Relaxed point defects in CsHgSbSe3 (P21/c)

Each is one defect in a periodic cell, named by the atoms that it adds and removes. Nearby atoms may have rearranged, and its site needn't be the most stable one. Unless it was free, the lattice is the bulk crystal's, which may come from another functional.

One Se vacancy (Cs8Hg8Sb8Se23, charge +2), loosely relaxed in r2SCAN+rVV10:
47
Lattice="-5.5916 0 -8.5623 0 -11.3319 0 -10.5283 0 8.6018" pbc="T T T"
Se -7.085 -2.597 -6.608
Sb -6.545 -0.038 -6.49
Sb -5.796 -5.688 -6.291
Se -5.263 -8.271 -6.169
Se -8.599 -10.815 -4.907
Se -8.867 -6.189 -4.69
Hg -7.468 -8.413 -4.555
Hg -6.037 -2.871 -4.057
Se -4.804 -5.177 -3.912
Cs -11.236 -8.646 -3.296
Se -4.97 -0.573 -3.291
Cs -3.27 -8.597 -3.134
Se -8.362 -3.062 -2.465
Sb -7.867 -5.659 -2.351
Sb -7.23 -11.275 -2.191
Se -6.629 -8.743 -1.887
Cs -11.73 -3.032 -1.023
Cs -3.616 -3.001 -0.932
Se -9.955 -6.181 -0.825
Se -1.942 -6.214 -0.666
Se -10.149 -10.833 -0.337
Hg -8.892 -8.508 -0.34
Se -2.029 -10.833 -0.234
Hg -0.755 -8.524 -0.159
Hg -7.357 -2.97 0
Hg -15.478 -2.81 0.266
Se -14.123 -0.522 0.37
Se -6.375 -0.474 0.519
Se -14.268 -5.107 0.787
Se -6.109 -5.148 0.755
Cs -4.449 -8.406 1.064
Cs -12.39 -8.197 1.139
Sb -8.707 -0.093 1.725
Se -9.477 -2.593 1.863
Sb -8.245 -5.65 2.147
Se -7.818 -8.281 2.304
Cs -12.862 -2.844 3.241
Cs -4.92 -2.733 3.242
Se -11.392 -6.279 4.081
Hg -9.446 -8.009 4.338
Hg -8.616 -2.904 4.52
Se -7.353 -5.225 4.582
Se -7.424 -0.591 5.079
Se -10.854 -3.018 6.218
Sb -10.421 -5.594 6.448
Sb -9.461 -11.328 6.588
Se -8.978 -8.751 6.823

One Se vacancy (Cs8Hg8Sb8Se23, charge -2), relaxed in r2SCAN+rVV10:
47
Lattice="-5.5916 0 -8.5623 0 -11.3319 0 -10.5283 0 8.6018" pbc="T T T"
Hg -5.905 -8.246 -8.016
Sb -5.873 -5.753 -6.722
Se -7.077 -2.604 -6.697
Sb -6.718 -11.23 -6.179
Se -8.919 -11.061 -4.901
Hg -6.712 -8.509 -4.849
Se -8.82 -6.3 -4.696
Se -4.825 -5.378 -4.235
Hg -6.102 -3.064 -4.152
Se -5.005 -0.693 -3.425
Cs -11.165 -8.689 -3.247
Cs -3.177 -8.726 -3.117
Sb -7.849 -5.804 -2.396
Se -8.3 -3.172 -2.421
Sb -7.143 -0.024 -2.035
Se -6.547 -8.819 -1.787
Cs -11.659 -2.96 -1.096
Cs -3.664 -2.877 -0.956
Se -2.108 -6.081 -0.866
Se -9.932 -6.272 -0.824
Se -10.137 -10.785 -0.321
Se -1.74 -10.448 -0.093
Hg -8.672 -8.54 -0.148
Hg -7.371 -2.896 0.166
Hg -15.5 -2.585 0.234
Se -6.176 -0.569 0.411
Se -13.984 -0.409 0.383
Se -14.275 -4.97 0.563
Se -6.22 -5.205 0.778
Cs -12.518 -8.206 1.054
Cs -4.418 -8.428 1.169
Se -9.622 -2.605 1.889
Sb -9.146 -0.02 2.027
Sb -8.302 -5.7 2.282
Se -7.809 -8.28 2.477
Cs -4.819 -2.944 3.24
Cs -12.978 -2.755 3.243
Se -11.258 -10.735 3.489
Se -11.408 -6.199 3.936
Hg -10.009 -8.468 4.164
Hg -8.67 -2.797 4.523
Se -7.379 -5.114 4.651
Se -7.465 -0.501 5.046
Se -10.88 -2.937 6.165
Sb -10.531 -5.581 6.353
Sb -9.48 -11.153 6.649
Se -8.985 -8.591 6.692

One Cs vacancy (Cs7Hg8Sb8Se24, charge -1), relaxed in r2SCAN+rVV10:
47
Lattice="-5.5916 0 -8.5623 0 -11.3319 0 -10.5283 0 8.6018" pbc="T T T"
Se -7.119 -2.593 -6.679
Sb -6.658 -0.009 -6.555
Sb -5.799 -5.693 -6.332
Se -5.306 -8.269 -6.222
Se -8.729 -10.751 -5.046
Se -8.878 -6.212 -4.571
Hg -7.46 -8.464 -4.504
Hg -6.14 -2.848 -4.089
Se -4.822 -5.141 -3.963
Se -4.936 -0.56 -3.506
Cs -3.18 -8.63 -3.393
Cs -11.302 -8.61 -3.088
Se -8.333 -3.059 -2.371
Sb -7.854 -5.654 -2.232
Sb -7.028 -11.305 -2.002
Se -6.554 -8.729 -1.875
Cs -11.705 -3.017 -0.984
Cs -3.634 -3.017 -1.046
Se -1.906 -6.244 -0.827
Se -9.903 -6.185 -0.702
Se -2.057 -10.817 -0.358
Se -10.007 -10.868 -0.347
Hg -0.693 -8.541 -0.239
Hg -8.85 -8.525 -0.123
Hg -7.349 -2.804 0.223
Hg -15.372 -2.817 0.259
Se -6.002 -0.529 0.344
Se -14.139 -0.503 0.386
Se -14.247 -5.14 0.806
Se -6.166 -5.109 0.806
Cs -4.417 -8.328 1.037
Se -9.553 -2.618 1.909
Sb -9.082 -0.03 2.043
Sb -8.258 -5.708 2.295
Se -7.759 -8.288 2.436
Cs -12.918 -2.705 3.276
Cs -4.859 -2.683 3.274
Se -11.166 -10.799 3.487
Se -11.263 -6.167 3.94
Hg -10.021 -8.493 4.085
Hg -8.613 -2.859 4.519
Se -7.266 -5.139 4.649
Se -7.402 -0.576 5.117
Se -10.811 -3.067 6.206
Sb -10.33 -5.653 6.315
Sb -9.513 -11.315 6.571
Se -9.039 -8.743 6.707

One Hg vacancy (Cs8Hg7Sb8Se24, charge -2), relaxed in r2SCAN+rVV10:
47
Lattice="-5.5916 0 -8.5623 0 -11.3319 0 -10.5283 0 8.6018" pbc="T T T"
Sb -6.619 -11.243 -6.749
Se -7.087 -2.558 -6.663
Sb -5.842 -5.793 -6.366
Se -5.291 -8.314 -6.136
Se -8.688 -10.734 -5.138
Se -8.875 -6.24 -4.599
Hg -7.397 -8.491 -4.478
Hg -6.087 -2.82 -4.145
Se -4.894 -5.145 -3.916
Se -4.904 -0.538 -3.455
Cs -11.266 -8.718 -3.239
Cs -3.12 -8.574 -3.125
Se -8.352 -3.053 -2.401
Sb -7.852 -5.639 -2.286
Sb -7.001 -11.313 -2.022
Se -6.537 -8.734 -1.834
Cs -11.718 -2.989 -1.017
Cs -3.619 -2.935 -1.001
Se -9.953 -6.228 -0.776
Se -1.932 -6.131 -0.665
Se -1.967 -10.936 -0.512
Se -10.101 -10.816 -0.305
Hg -8.777 -8.532 -0.188
Hg -15.469 -2.809 0.24
Hg -7.403 -2.817 0.201
Se -14.103 -0.527 0.369
Se -6.097 -0.517 0.379
Se -14.245 -5.105 0.841
Se -6.185 -5.113 0.763
Cs -4.221 -8.346 0.971
Cs -12.532 -8.32 1.074
Se -9.591 -2.613 1.921
Sb -9.115 -0.029 2.084
Sb -8.237 -5.703 2.297
Se -7.724 -8.287 2.378
Cs -4.855 -2.645 3.232
Cs -12.924 -2.75 3.327
Se -11.212 -10.746 3.513
Se -11.296 -6.223 4.018
Hg -9.883 -8.481 4.173
Se -7.21 -5.148 4.616
Hg -8.624 -2.896 4.595
Se -7.47 -0.579 5.049
Se -10.797 -3.088 6.217
Sb -10.428 -5.739 6.487
Sb -9.62 -11.231 6.636
Se -9.044 -8.711 6.716

One Sb vacancy (Cs8Hg8Sb7Se24, charge -3), relaxed in r2SCAN+rVV10:
47
Lattice="-5.5916 0 -8.5623 0 -11.3319 0 -10.5283 0 8.6018" pbc="T T T"
Se -7.127 -2.604 -6.689
Sb -6.521 -0.033 -6.516
Sb -5.759 -5.703 -6.309
Se -5.302 -8.295 -6.179
Se -8.705 -10.743 -5.079
Se -8.786 -6.139 -4.537
Hg -7.522 -8.461 -4.446
Se -4.782 -5.135 -3.952
Hg -6.139 -2.839 -4.038
Se -4.93 -0.555 -3.677
Cs -3.207 -8.576 -3.229
Cs -11.285 -8.475 -3.246
Se -8.318 -3.054 -2.332
Sb -7.845 -5.648 -2.085
Sb -7.211 -11.288 -2.027
Se -6.558 -8.732 -1.888
Cs -3.684 -2.945 -1.075
Cs -11.699 -2.899 -0.972
Se -9.869 -10.821 -0.925
Se -1.815 -6.186 -0.813
Se -9.922 -6.256 -0.641
Se -2.023 -10.794 -0.331
Hg -0.695 -8.519 -0.248
Hg -8.767 -8.76 0.073
Hg -15.386 -2.855 0.222
Se -5.974 -0.454 0.259
Hg -7.522 -2.527 0.422
Se -14.211 -0.556 0.552
Se -14.189 -5.172 0.822
Se -6.25 -4.996 0.796
Cs -4.41 -8.257 1.027
Cs -12.386 -8.834 1.092
Se -9.64 -2.93 1.897
Sb -8.417 -5.6 2.237
Se -7.672 -8.318 2.424
Cs -12.884 -2.653 3.284
Cs -4.897 -2.635 3.298
Hg -9.84 -8.693 3.908
Se -11.215 -6.263 3.9
Se -11.253 -10.811 4.102
Hg -8.641 -2.605 4.304
Se -7.382 -5.051 4.633
Se -7.428 -0.497 5.201
Sb -10.212 -5.677 6.225
Se -10.767 -3.087 6.207
Sb -9.678 -11.29 6.47
Se -9.005 -8.748 6.749

One interstitial Se atom (Cs8Hg8Sb8Se25, charge -2), loosely relaxed in r2SCAN+rVV10:
49
Lattice="-5.5916 0 -8.5623 0 -11.3319 0 -10.5283 0 8.6018" pbc="T T T"
Se -7.209 -2.552 -6.632
Sb -6.717 -11.311 -6.518
Sb -5.94 -5.651 -6.29
Se -5.386 -8.242 -6.094
Se -8.797 -10.785 -5.002
Se -8.722 -6.129 -4.53
Hg -7.622 -8.481 -4.423
Hg -5.982 -2.779 -4.148
Se -4.638 -5.034 -4.028
Se -4.831 -0.461 -3.544
Cs -11.41 -8.323 -3.28
Cs -3.222 -8.541 -3.147
Se -8.109 -3.046 -2.388
Sb -7.289 -5.572 -2.209
Sb -6.908 -11.326 -2.005
Se -6.478 -8.729 -1.884
Cs -11.673 -3.07 -1.058
Cs -3.554 -2.928 -1.101
Se -9.518 -6.074 -0.898
Se -1.849 -6.137 -0.498
Se -10.023 -10.86 -0.38
Hg -8.825 -8.552 -0.394
Se -2.082 -10.763 -0.322
Hg -0.727 -8.488 -0.162
Hg -15.54 -2.826 0.273
Hg -7.173 -2.779 0.306
Se -5.993 -5.069 0.449
Se -14.153 -0.575 0.396
Se -5.933 -0.426 0.379
Se -14.372 -5.097 0.865
Cs -12.671 -8.794 1.092
Cs -4.515 -8.219 1.135
Se -11.432 -5.68 1.382
Sb -8.85 -5.628 1.829
Se -9.443 -2.47 1.839
Sb -8.991 -11.231 2.024
Se -8.064 -8.156 2.291
Cs -12.749 -2.804 3.159
Cs -4.896 -2.991 3.346
Se -11.086 -10.845 3.572
Hg -10.143 -8.415 4.113
Se -11.431 -6.191 4.381
Hg -8.536 -2.832 4.479
Se -7.636 -5.228 4.622
Se -7.403 -0.491 5.098
Se -10.786 -3.072 6.216
Sb -10.169 -5.637 6.548
Sb -9.514 -0.006 6.58
Se -9.072 -8.748 6.749

One interstitial Cs atom (Cs9Hg8Sb8Se24, charge +1), loosely relaxed in r2SCAN+rVV10:
49
Lattice="-5.5916 0 -8.5623 0 -11.3319 0 -10.5283 0 8.6018" pbc="T T T"
Se -7.131 -2.59 -6.691
Sb -6.661 -0.012 -6.55
Sb -6.044 -5.691 -6.289
Se -5.412 -8.249 -6.159
Se -8.746 -10.818 -5.057
Se -8.777 -6.203 -4.66
Hg -7.544 -8.56 -4.417
Se -4.763 -5.09 -4.077
Hg -6.091 -2.809 -4.122
Se -4.99 -0.512 -3.454
Cs -11.221 -8.71 -3.207
Cs -3.266 -8.732 -3.191
Sb -7.676 -5.655 -2.366
Se -8.232 -3.082 -2.397
Sb -7.063 -11.312 -1.948
Se -6.534 -8.742 -1.852
Cs -11.498 -2.483 -1.269
Se -9.829 -6.261 -1.037
Cs -3.643 -2.998 -1.049
Se -1.991 -6.243 -0.704
Se -2.013 -10.842 -0.37
Se -9.996 -10.722 -0.267
Hg -0.715 -8.536 -0.209
Hg -8.691 -8.434 -0.137
Hg -15.468 -2.785 0.216
Hg -7.297 -2.834 0.192
Se -14.111 -0.553 0.303
Se -6.026 -0.512 0.39
Se -14.619 -5.235 0.61
Se -6.063 -5.116 0.79
Cs -4.383 -8.399 1.038
Cs -12.63 -8.645 1.107
Cs -11.491 -4.933 1.388
Se -9.425 -2.458 1.932
Sb -8.933 -11.239 2.086
Sb -8.017 -5.682 2.375
Se -7.7 -8.266 2.455
Cs -4.837 -2.71 3.252
Cs -13.079 -2.275 3.364
Se -11.053 -10.748 3.559
Hg -9.897 -8.423 4.125
Se -11.533 -6.412 4.226
Hg -8.641 -2.879 4.581
Se -7.21 -5.102 4.754
Se -7.499 -0.484 4.972
Se -10.869 -3.068 6.151
Sb -9.564 -11.281 6.519
Sb -10.413 -5.662 6.469
Se -9.013 -8.721 6.739

One interstitial Hg atom (Cs8Hg9Sb8Se24, charge +2), loosely relaxed in r2SCAN+rVV10:
49
Lattice="-5.5916 0 -8.5623 0 -11.3319 0 -10.5283 0 8.6018" pbc="T T T"
Se -7.125 -2.547 -6.595
Sb -6.682 -11.293 -6.441
Sb -5.843 -5.688 -6.261
Se -5.288 -8.258 -6.163
Se -8.751 -10.75 -4.967
Se -8.822 -6.163 -4.653
Hg -7.507 -8.442 -4.475
Hg -6.094 -2.854 -4.027
Se -4.868 -5.178 -3.886
Se -4.908 -0.563 -3.396
Cs -11.235 -8.582 -3.248
Cs -3.19 -8.62 -3.207
Se -8.356 -3.041 -2.402
Sb -7.828 -5.622 -2.303
Sb -7.034 -11.3 -2.05
Se -6.548 -8.731 -1.87
Cs -11.763 -3.121 -1.069
Cs -3.632 -2.999 -0.941
Se -9.928 -6.196 -0.812
Se -1.851 -6.2 -0.74
Se -9.864 -10.878 -0.35
Se -1.982 -10.823 -0.296
Hg -0.7 -8.521 -0.185
Hg -8.689 -8.413 -0.187
Hg -7.37 -2.899 0.131
Hg -15.653 -2.867 0.244
Se -14.416 -0.393 0.39
Se -6.202 -0.508 0.451
Se -6.169 -5.152 0.767
Se -14.288 -4.991 0.854
Cs -4.399 -8.347 1.03
Cs -12.482 -7.804 1.04
Hg -12.02 -11.292 1.083
Se -9.536 -2.555 1.896
Sb -8.682 -0.074 2.058
Sb -8.257 -5.678 2.245
Se -7.777 -8.294 2.395
Cs -4.873 -2.743 3.235
Cs -12.944 -2.823 3.396
Se -11.068 -10.835 3.552
Hg -9.971 -8.383 4.032
Se -11.332 -6.145 4.022
Hg -8.628 -2.912 4.496
Se -7.279 -5.164 4.609
Se -7.42 -0.55 5.027
Se -10.795 -3.027 6.213
Sb -9.533 -11.228 6.4
Sb -10.312 -5.633 6.376
Se -9.021 -8.692 6.646

One interstitial Sb atom (Cs8Hg8Sb9Se24, charge +3), loosely relaxed in r2SCAN+rVV10:
49
Lattice="-5.5916 0 -8.5623 0 -11.3319 0 -10.5283 0 8.6018" pbc="T T T"
Hg -5.719 -2.942 -8.433
Se -7.237 -2.515 -6.414
Sb -6.478 -0.001 -6.389
Sb -5.752 -5.677 -6.205
Se -5.01 -8.225 -6.149
Se -8.549 -10.721 -4.983
Se -8.68 -6.178 -4.725
Hg -7.296 -8.415 -4.534
Se -4.701 -5.18 -3.857
Hg -5.995 -2.91 -3.934
Cs -11.198 -8.609 -3.405
Se -4.909 -0.589 -3.254
Cs -3.175 -8.654 -3.045
Sb -7.699 -5.675 -2.365
Se -8.303 -3.105 -2.432
Sb -7.105 0 -2.063
Se -6.569 -8.786 -1.841
Cs -11.654 -3.187 -1.224
Se -9.853 -6.262 -1.023
Cs -3.739 -3.092 -0.859
Se -1.762 -6.21 -0.563
Se -10.116 -10.961 -0.464
Se -1.765 -10.874 -0.25
Hg -8.761 -8.505 -0.253
Hg -0.586 -8.516 -0.062
Hg -7.466 -2.984 0.14
Se -13.94 -0.907 0.21
Se -6.419 -0.527 0.521
Sb -12.336 -10.309 0.793
Se -6.238 -5.225 0.808
Se -14.393 -4.641 0.859
Cs -4.39 -8.423 1.044
Cs -12.153 -6.898 1.26
Se -9.641 -2.656 1.873
Sb -8.867 -0.15 2.001
Sb -8.329 -5.775 2.232
Se -7.891 -8.404 2.347
Se -11.412 -10.723 3.238
Cs -4.949 -2.749 3.27
Cs -12.98 -2.648 3.386
Hg -9.939 -8.435 4.138
Se -11.333 -6.224 4.32
Hg -8.612 -2.978 4.438
Se -7.353 -5.266 4.59
Se -7.608 -0.527 4.775
Se -10.848 -3.094 6.151
Sb -9.537 -11.323 6.525
Sb -10.205 -5.647 6.553
Se -8.934 -8.805 6.716

Se in place of one Hg atom (Cs8Hg7Sb8Se25, charge +4), loosely relaxed in r2SCAN+rVV10:
48
Lattice="-5.5916 0 -8.5623 0 -11.3319 0 -10.5283 0 8.6018" pbc="T T T"
Se -7.061 -2.446 -6.67
Sb -5.85 -5.629 -6.311
Sb -6.411 -11.291 -6.173
Se -5.442 -8.239 -5.997
Se -8.653 -10.76 -5.004
Se -8.861 -6.071 -4.477
Hg -7.717 -8.396 -4.327
Se -4.808 -5.176 -3.98
Hg -6.22 -2.946 -4.026
Se -5.098 -0.504 -3.726
Cs -3.156 -8.713 -3.269
Cs -11.311 -8.549 -3.234
Se -8.282 -3.009 -2.274
Sb -7.823 -5.59 -2.14
Sb -7.162 -11.259 -1.985
Se -6.551 -8.713 -1.863
Cs -3.618 -3.115 -1.056
Cs -11.718 -2.964 -0.988
Se -1.632 -6.631 -0.685
Se -9.897 -6.163 -0.617
Se -9.954 -10.892 -0.461
Hg -8.784 -8.535 -0.251
Se -1.842 -10.387 -0.209
Se -0.445 -8.529 -0.11
Se -5.893 -0.476 0.221
Hg -15.375 -2.831 0.292
Hg -7.181 -2.767 0.293
Se -14.237 -0.444 0.381
Se -14.281 -5.175 0.767
Cs -12.575 -8.424 0.894
Se -6.188 -5.098 0.997
Cs -4.505 -8.31 1.127
Se -9.496 -2.62 1.857
Sb -9.034 -0.04 1.944
Sb -8.448 -5.726 2.118
Se -7.851 -8.269 2.348
Cs -12.88 -2.78 3.246
Se -11.18 -10.857 3.34
Cs -4.854 -2.662 3.406
Hg -10.127 -8.537 3.814
Se -11.305 -6.188 3.934
Hg -8.624 -2.771 4.399
Se -7.626 -5.255 4.753
Se -7.493 -0.52 5.154
Sb -9.978 -5.709 6.089
Se -10.733 -3.205 6.251
Se -9.123 -8.789 6.424
Sb -9.63 -0.074 6.542

Se in place of one Hg atom (Cs8Hg7Sb8Se25, charge +2), loosely relaxed in r2SCAN+rVV10:
48
Lattice="-5.5916 0 -8.5623 0 -11.3319 0 -10.5283 0 8.6018" pbc="T T T"
Se -7.103 -2.495 -6.664
Sb -5.84 -5.632 -6.256
Sb -6.448 -11.328 -6.178
Se -5.396 -8.212 -5.984
Se -8.687 -10.76 -5.014
Se -8.888 -6.104 -4.527
Hg -7.659 -8.405 -4.359
Hg -6.245 -2.925 -4
Se -4.816 -5.138 -3.923
Se -5.064 -0.534 -3.658
Cs -3.17 -8.723 -3.29
Cs -11.271 -8.601 -3.229
Se -8.367 -3.017 -2.305
Sb -7.878 -5.602 -2.174
Sb -7.115 -11.28 -1.978
Se -6.544 -8.723 -1.861
Cs -3.618 -3.091 -1.055
Cs -11.746 -2.996 -0.991
Se -1.668 -6.599 -0.704
Se -9.933 -6.194 -0.652
Se -9.986 -10.862 -0.424
Se -1.84 -10.419 -0.258
Hg -8.752 -8.529 -0.203
Se -0.461 -8.523 -0.128
Hg -15.44 -2.813 0.242
Hg -7.272 -2.766 0.259
Se -14.184 -0.474 0.346
Se -5.919 -0.503 0.266
Se -14.304 -5.152 0.808
Cs -12.553 -8.406 0.938
Se -6.188 -5.088 0.896
Cs -4.493 -8.293 1.118
Se -9.552 -2.621 1.85
Sb -9.079 -0.04 1.978
Sb -8.355 -5.714 2.195
Se -7.808 -8.275 2.382
Cs -12.917 -2.733 3.252
Cs -4.876 -2.67 3.332
Se -11.205 -10.835 3.393
Hg -10.098 -8.525 3.889
Se -11.306 -6.185 3.951
Hg -8.623 -2.794 4.396
Se -7.481 -5.2 4.707
Se -7.424 -0.558 5.092
Sb -9.979 -5.678 6.109
Se -10.779 -3.17 6.2
Se -9.043 -8.797 6.469
Sb -9.54 -0.052 6.509

Se in place of one Sb atom (Cs8Hg8Sb7Se25, charge +1), relaxed in r2SCAN+rVV10:
48
Lattice="-5.5916 0 -8.5623 0 -11.3319 0 -10.5283 0 8.6018" pbc="T T T"
Se -7.083 -2.594 -6.656
Sb -6.615 -0.011 -6.54
Sb -5.808 -5.692 -6.297
Se -5.308 -8.275 -6.171
Se -8.694 -10.774 -5.057
Se -8.837 -6.175 -4.623
Hg -7.521 -8.468 -4.495
Hg -6.139 -2.854 -4.058
Se -4.841 -5.156 -3.924
Se -4.915 -0.569 -3.446
Cs -11.264 -8.612 -3.283
Cs -3.251 -8.581 -3.219
Se -8.354 -3.065 -2.363
Sb -7.866 -5.652 -2.262
Sb -7 -11.312 -2.007
Se -6.581 -8.728 -1.87
Cs -11.703 -3.07 -1.009
Cs -3.611 -2.981 -0.99
Se -9.954 -6.279 -0.775
Se -1.869 -6.21 -0.759
Se -1.992 -10.825 -0.351
Se -10.039 -10.908 -0.187
Hg -8.733 -8.547 -0.165
Hg -0.701 -8.526 -0.199
Hg -15.438 -2.799 0.236
Hg -7.251 -2.779 0.154
Se -14.053 -0.538 0.358
Se -6.1 -0.454 0.412
Se -14.268 -5.118 0.791
Se -6.199 -5.107 0.777
Cs -4.41 -8.342 1.028
Cs -12.499 -8.29 1.052
Se -9.519 -2.522 1.929
Se -9.261 -0.121 1.986
Sb -8.282 -5.614 2.262
Se -7.804 -8.198 2.386
Cs -12.944 -2.774 3.282
Cs -4.846 -2.681 3.256
Se -11.055 -10.857 3.43
Se -11.319 -6.246 3.975
Hg -9.927 -8.488 4.1
Se -7.295 -5.133 4.619
Hg -8.548 -2.823 4.621
Se -7.406 -0.508 5.039
Se -10.809 -3.068 6.183
Sb -10.334 -5.655 6.337
Sb -9.467 -11.315 6.591
Se -9.017 -8.733 6.69

Cs in place of one Hg atom (Cs9Hg7Sb8Se24, charge -1), loosely relaxed in r2SCAN+rVV10:
48
Lattice="-5.5916 0 -8.5623 0 -11.3319 0 -10.5283 0 8.6018" pbc="T T T"
Se -7.106 -2.706 -6.664
Sb -6.827 -0.101 -6.742
Sb -5.659 -5.703 -6.057
Se -4.956 -8.166 -5.58
Se -8.73 -10.775 -5.067
Se -8.725 -6.221 -4.66
Hg -7.355 -8.563 -4.508
Hg -6.186 -2.739 -4.081
Se -4.747 -4.931 -3.772
Se -5.011 -0.459 -3.472
Cs -10.958 -8.713 -3.376
Cs -2.996 -8.77 -2.94
Se -8.406 -3.065 -2.395
Sb -7.846 -5.644 -2.273
Sb -7.074 -11.296 -1.963
Se -6.575 -8.729 -1.816
Cs -11.745 -3.107 -1.037
Cs -3.807 -2.841 -0.993
Se -2.291 -5.911 -0.883
Se -9.964 -6.254 -0.847
Se -2.481 -11.118 -0.35
Se -10.169 -10.82 -0.324
Hg -8.784 -8.554 -0.188
Cs -0.354 -8.537 -0.087
Hg -15.435 -2.783 0.213
Hg -7.512 -2.811 0.22
Se -14.04 -0.515 0.259
Se -6.205 -0.524 0.438
Se -6.254 -5.106 0.723
Se -14.216 -5.055 0.915
Cs -4.417 -8.249 1.037
Cs -12.446 -8.271 1.062
Se -9.695 -2.617 1.911
Sb -9.148 -0.034 2.021
Se -7.767 -8.32 2.347
Sb -8.28 -5.749 2.252
Cs -4.824 -2.825 3.191
Cs -13.007 -2.51 3.297
Se -11.192 -10.689 3.518
Se -11.41 -6.214 3.967
Hg -9.931 -8.39 4.15
Hg -8.658 -3.002 4.476
Se -7.278 -5.245 4.596
Se -7.25 -0.773 4.936
Se -10.828 -2.967 6.159
Sb -9.239 -11.284 6.385
Se -8.473 -8.808 6.357
Sb -10.672 -5.584 6.409

Cs in place of one Sb atom (Cs9Hg8Sb7Se24, charge -2), loosely relaxed in r2SCAN+rVV10:
48
Lattice="-5.5916 0 -8.5623 0 -11.3319 0 -10.5283 0 8.6018" pbc="T T T"
Se -7.126 -2.601 -6.701
Sb -6.562 -0.024 -6.528
Sb -5.789 -5.696 -6.318
Se -5.322 -8.288 -6.179
Se -8.711 -10.78 -5.062
Se -8.795 -6.163 -4.6
Hg -7.531 -8.487 -4.46
Hg -6.108 -2.82 -4.086
Se -4.805 -5.134 -3.962
Se -4.971 -0.508 -3.662
Cs -11.329 -8.45 -3.328
Cs -3.287 -8.457 -3.203
Se -8.328 -3.052 -2.406
Sb -7.833 -5.635 -2.201
Sb -7.196 -11.302 -2.066
Se -6.542 -8.748 -1.901
Cs -3.648 -3.022 -1.101
Se -9.932 -10.712 -1.023
Cs -11.688 -2.936 -0.949
Se -1.827 -6.194 -0.765
Se -9.912 -6.159 -0.702
Se -2.012 -10.82 -0.352
Hg -8.8 -8.557 -0.155
Hg -0.702 -8.538 -0.239
Se -5.972 -0.605 0.2
Hg -15.367 -2.819 0.279
Hg -7.461 -2.794 0.268
Se -14.206 -0.495 0.524
Se -14.204 -5.157 0.83
Se -6.212 -5.126 0.783
Cs -4.432 -8.345 1.024
Cs -12.427 -8.614 1.095
Se -9.622 -3.114 1.908
Cs -8.784 -11.324 2.127
Sb -8.375 -5.667 2.255
Se -7.752 -8.306 2.385
Cs -4.886 -2.721 3.264
Cs -12.845 -2.612 3.313
Se -11.219 -6.141 3.945
Hg -9.963 -8.518 4.056
Se -11.393 -10.683 4.19
Hg -8.647 -2.819 4.439
Se -7.322 -5.148 4.644
Se -7.441 -0.615 5.252
Sb -10.25 -5.642 6.317
Se -10.787 -3.06 6.259
Sb -9.66 -11.294 6.536
Se -8.994 -8.746 6.762

Hg in place of one Cs atom (Cs7Hg9Sb8Se24, charge +1), relaxed in r2SCAN+rVV10:
48
Lattice="-5.5916 0 -8.5623 0 -11.3319 0 -10.5283 0 8.6018" pbc="T T T"
Se -7.052 -2.502 -6.618
Sb -6.688 -11.236 -6.466
Sb -5.799 -5.652 -6.302
Se -5.307 -8.223 -6.218
Se -8.717 -10.71 -4.906
Se -8.893 -6.128 -4.585
Hg -7.478 -8.355 -4.523
Hg -6.086 -2.805 -4.031
Se -4.848 -5.123 -3.919
Cs -3.213 -8.504 -3.351
Se -4.887 -0.521 -3.374
Cs -11.335 -8.461 -3.1
Se -8.35 -2.992 -2.389
Sb -7.858 -5.588 -2.255
Sb -7.027 -11.238 -2.07
Se -6.556 -8.674 -1.873
Cs -11.749 -3.085 -1.042
Cs -3.62 -2.96 -0.949
Se -1.887 -6.166 -0.816
Se -9.904 -6.117 -0.692
Se -9.909 -10.808 -0.377
Se -2.066 -10.778 -0.281
Hg -0.741 -8.489 -0.233
Hg -8.718 -8.378 -0.137
Hg -7.34 -2.838 0.136
Hg -15.477 -2.902 0.264
Se -14.434 -0.335 0.333
Se -6.239 -0.426 0.474
Se -14.218 -5.118 0.838
Se -6.149 -5.092 0.793
Hg -12.118 -10.865 1.027
Cs -4.413 -8.297 1.065
Se -9.52 -2.536 1.892
Sb -8.747 -0.035 2.034
Sb -8.249 -5.643 2.26
Se -7.766 -8.256 2.437
Cs -4.819 -2.666 3.247
Cs -12.914 -2.783 3.348
Se -11.148 -10.766 3.498
Hg -10.07 -8.337 3.931
Se -11.299 -6.04 3.926
Hg -8.63 -2.851 4.514
Se -7.253 -5.089 4.613
Se -7.455 -0.462 5
Se -10.781 -2.994 6.23
Sb -10.332 -5.607 6.312
Sb -9.578 -11.168 6.371
Se -9.115 -8.639 6.603

Hg in place of one Sb atom (Cs8Hg9Sb7Se24, charge -1), relaxed in r2SCAN+rVV10:
48
Lattice="-5.5916 0 -8.5623 0 -11.3319 0 -10.5283 0 8.6018" pbc="T T T"
Se -7.079 -2.586 -6.663
Sb -6.603 -11.328 -6.528
Sb -5.785 -5.701 -6.293
Se -5.299 -8.283 -6.171
Se -8.679 -10.752 -5.037
Se -8.763 -6.152 -4.561
Hg -7.49 -8.464 -4.415
Hg -6.126 -2.854 -4.049
Se -4.798 -5.155 -3.933
Se -4.877 -0.565 -3.532
Cs -11.273 -8.476 -3.288
Cs -3.214 -8.548 -3.218
Se -8.289 -3.044 -2.332
Sb -7.795 -5.626 -2.163
Sb -6.936 0 -1.982
Se -6.502 -8.739 -1.848
Cs -11.687 -3.099 -1.043
Cs -3.605 -3.032 -1.036
Se -10.103 -10.747 -0.793
Se -1.793 -6.206 -0.777
Se -9.863 -6.247 -0.702
Se -1.991 -10.814 -0.338
Hg -0.652 -8.539 -0.246
Hg -8.723 -8.653 -0.107
Hg -15.389 -2.795 0.259
Hg -7.43 -2.668 0.368
Se -5.935 -0.503 0.366
Se -14.017 -0.531 0.46
Se -14.219 -5.118 0.837
Se -6.185 -5.052 0.81
Cs -12.444 -8.295 1.078
Cs -4.377 -8.286 1.062
Hg -10.376 -0.144 1.622
Se -9.637 -2.774 1.871
Sb -8.283 -5.704 2.264
Se -7.757 -8.336 2.395
Cs -4.829 -2.667 3.301
Cs -12.879 -2.788 3.358
Se -11.385 -10.755 3.847
Hg -9.899 -8.606 4.041
Se -11.213 -6.226 3.97
Hg -8.616 -2.725 4.336
Se -7.303 -5.092 4.622
Se -7.332 -0.564 5.123
Se -10.731 -3.058 6.224
Sb -10.224 -5.643 6.303
Sb -9.381 -0.01 6.609
Se -8.962 -8.746 6.71
